Relaxed crystal structures

Tb5Mg24 (I-43m), relaxed in r2SCAN:
{"group": "I-43m", "cell": {"a": 11.25}, "sites": [["Tb", "2a", 0, 0, 0], ["Tb", "8c", 0.1873, 0.1873, 0.1873], ["Mg", "24g", 0.0901, 0.0901, 0.7186], ["Mg", "24g", 0.1433, 0.1433, 0.468]]}

TbMg2 (P63/mmc), relaxed in r2SCAN:
{"group": "P6_3/mmc", "cell": {"a": 6.052, "c": 9.828}, "sites": [["Tb", "4f", "1/3", "2/3", 0.0655], ["Mg", "2a", 0, 0, 0], ["Mg", "6h", 0.829, 0.658, 0.25]]}

TbMg3 (Fm-3m), relaxed in r2SCAN:
{"group": "Fm-3m", "cell": {"a": 7.304}, "sites": [["Tb", "4a", 0, 0, 0], ["Mg", "4b", 0.5, 0.5, 0.5], ["Mg", "8c", 0.25, 0.25, 0.25]]}

Tb6Mg23 (Fm-3m), relaxed in r2SCAN:
{"group": "Fm-3m", "cell": {"a": 14.221}, "sites": [["Tb", "24e", 0.1923, 0, 0], ["Mg", "4b", 0.5, 0.5, 0.5], ["Mg", "24d", 0, 0.25, 0.25], ["Mg", "32f", 0.3797, 0.3797, 0.3797], ["Mg", "32f", 0.1694, 0.1694, 0.1694]]}

Tb6Mg23 (Fm-3m), relaxed in BEEF-vdW:
{"group": "Fm-3m", "cell": {"a": 14.277}, "sites": [["Tb", "24e", 0.1926, 0, 0], ["Mg", "4b", 0.5, 0.5, 0.5], ["Mg", "24d", 0, 0.25, 0.25], ["Mg", "32f", 0.38, 0.38, 0.38], ["Mg", "32f", 0.1686, 0.1686, 0.1686]]}

Tb6ScMg22 (R3m), relaxed in r2SCAN:
{"group": "R3m", "cell": {"a": 10.085, "c": 24.688}, "sites": [["Tb", "9b", 0.1258, -0.1258, 0.0641], ["Tb", "9b", -0.1289, 0.1289, -0.0638], ["Sc", "3a", 0, 0, 0.1692], ["Mg", "3a", 0, 0, -0.1694], ["Mg", "3a", 0, 0, 0.5012], ["Mg", "3a", 0, 0, 0.3811], ["Mg", "3a", 0, 0, -0.3801], ["Mg", "9b", -0.1689, 0.1689, 0.1677], ["Mg", "9b", 0.1665, -0.1665, 0.334], ["Mg", "9b", -0.5067, 0.5067, 0.1272], ["Mg", "9b", 0.5064, -0.5064, -0.1267], ["Mg", "9b", -0.2257, 0.2257, 0.0568], ["Mg", "9b", 0.2257, -0.2257, -0.0556]]}

LiTb6Mg22 (R3m), relaxed in r2SCAN:
{"group": "R3m", "cell": {"a": 10.024, "c": 24.661}, "sites": [["Tb", "9b", 0.1285, -0.1285, 0.0641], ["Tb", "9b", -0.1286, 0.1286, -0.0641], ["Li", "3a", 0, 0, 0.175], ["Mg", "3a", 0, 0, -0.1687], ["Mg", "3a", 0, 0, 0.5005], ["Mg", "3a", 0, 0, 0.3803], ["Mg", "3a", 0, 0, -0.3797], ["Mg", "9b", -0.1624, 0.1624, 0.1656], ["Mg", "9b", 0.1666, -0.1666, 0.3334], ["Mg", "9b", -0.5065, 0.5065, 0.1269], ["Mg", "9b", 0.5059, -0.5059, -0.1266], ["Mg", "9b", -0.2258, 0.2258, 0.0567], ["Mg", "9b", 0.2254, -0.2254, -0.0561]]}

TbMg2Ni (Cmcm), relaxed in r2SCAN:
{"group": "Cmcm", "cell": {"a": 4.019, "b": 9.899, "c": 8.287}, "sites": [["Tb", "4c", 0, 0.4382, 0.25], ["Ni", "4c", 0, 0.7353, 0.25], ["Mg", "8f", 0, 0.1517, 0.0556]]}

Tb6Mg22Zr (R3m), relaxed in r2SCAN:
{"group": "R3m", "cell": {"a": 10.085, "c": 24.625}, "sites": [["Tb", "9b", 0.1238, -0.1238, 0.0648], ["Tb", "9b", -0.129, 0.129, -0.0638], ["Zr", "3a", 0, 0, 0.1682], ["Mg", "3a", 0, 0, -0.1687], ["Mg", "3a", 0, 0, 0.5023], ["Mg", "3a", 0, 0, 0.3822], ["Mg", "3a", 0, 0, -0.3798], ["Mg", "9b", -0.1683, 0.1683, 0.1677], ["Mg", "9b", 0.1662, -0.1662, 0.3344], ["Mg", "9b", -0.5073, 0.5073, 0.1274], ["Mg", "9b", 0.5053, -0.5053, -0.1275], ["Mg", "9b", -0.226, 0.226, 0.057], ["Mg", "9b", 0.2267, -0.2267, -0.056]]}

Tb6ScMg22 (Fm-3m), relaxed in r2SCAN:
{"group": "Fm-3m", "cell": {"a": 14.258}, "sites": [["Tb", "24e", 0.1978, 0, 0], ["Sc", "4b", 0.5, 0.5, 0.5], ["Mg", "24d", 0, 0.25, 0.25], ["Mg", "32f", 0.3795, 0.3795, 0.3795], ["Mg", "32f", 0.17, 0.17, 0.17]]}

Tb13Mg45Si (R3m), relaxed in r2SCAN:
{"group": "R3m", "cell": {"a": 10.12, "c": 49.498}, "sites": [["Tb", "9b", -0.1267, 0.1267, 0.031], ["Tb", "9b", 0.1304, -0.1304, -0.0325], ["Tb", "9b", -0.1328, 0.1328, 0.5339], ["Tb", "9b", 0.1333, -0.1333, 0.4672], ["Tb", "3a", 0, 0, 0.0836], ["Si", "3a", 0, 0, 0.5006], ["Mg", "3a", 0, 0, -0.0846], ["Mg", "3a", 0, 0, 0.2497], ["Mg", "3a", 0, 0, 0.1895], ["Mg", "3a", 0, 0, -0.1893], ["Mg", "9b", 0.1722, -0.1722, 0.0842], ["Mg", "9b", -0.1666, 0.1666, 0.167], ["Mg", "9b", 0.5068, -0.5068, 0.063], ["Mg", "9b", -0.5063, 0.5063, -0.0628], ["Mg", "9b", 0.2252, -0.2252, 0.0282], ["Mg", "9b", -0.2265, 0.2265, -0.0281], ["Mg", "3a", 0, 0, 0.5851], ["Mg", "3a", 0, 0, 0.4151], ["Mg", "3a", 0, 0, 0.7508], ["Mg", "3a", 0, 0, 0.6902], ["Mg", "3a", 0, 0, 0.3098], ["Mg", "9b", 0.1669, -0.1669, 0.5838], ["Mg", "9b", -0.167, 0.167, 0.6667], ["Mg", "9b", 0.5051, -0.5051, 0.5638], ["Mg", "9b", -0.5082, 0.5082, 0.4368], ["Mg", "9b", 0.2246, -0.2246, 0.5284], ["Mg", "9b", -0.2238, 0.2238, 0.4728]]}

LiTb6Mg22 (Fm-3m), relaxed in r2SCAN:
{"group": "Fm-3m", "cell": {"a": 14.176}, "sites": [["Tb", "24e", 0.1919, 0, 0], ["Li", "4b", 0.5, 0.5, 0.5], ["Mg", "24d", 0, 0.25, 0.25], ["Mg", "32f", 0.3828, 0.3828, 0.3828], ["Mg", "32f", 0.1698, 0.1698, 0.1698]]}
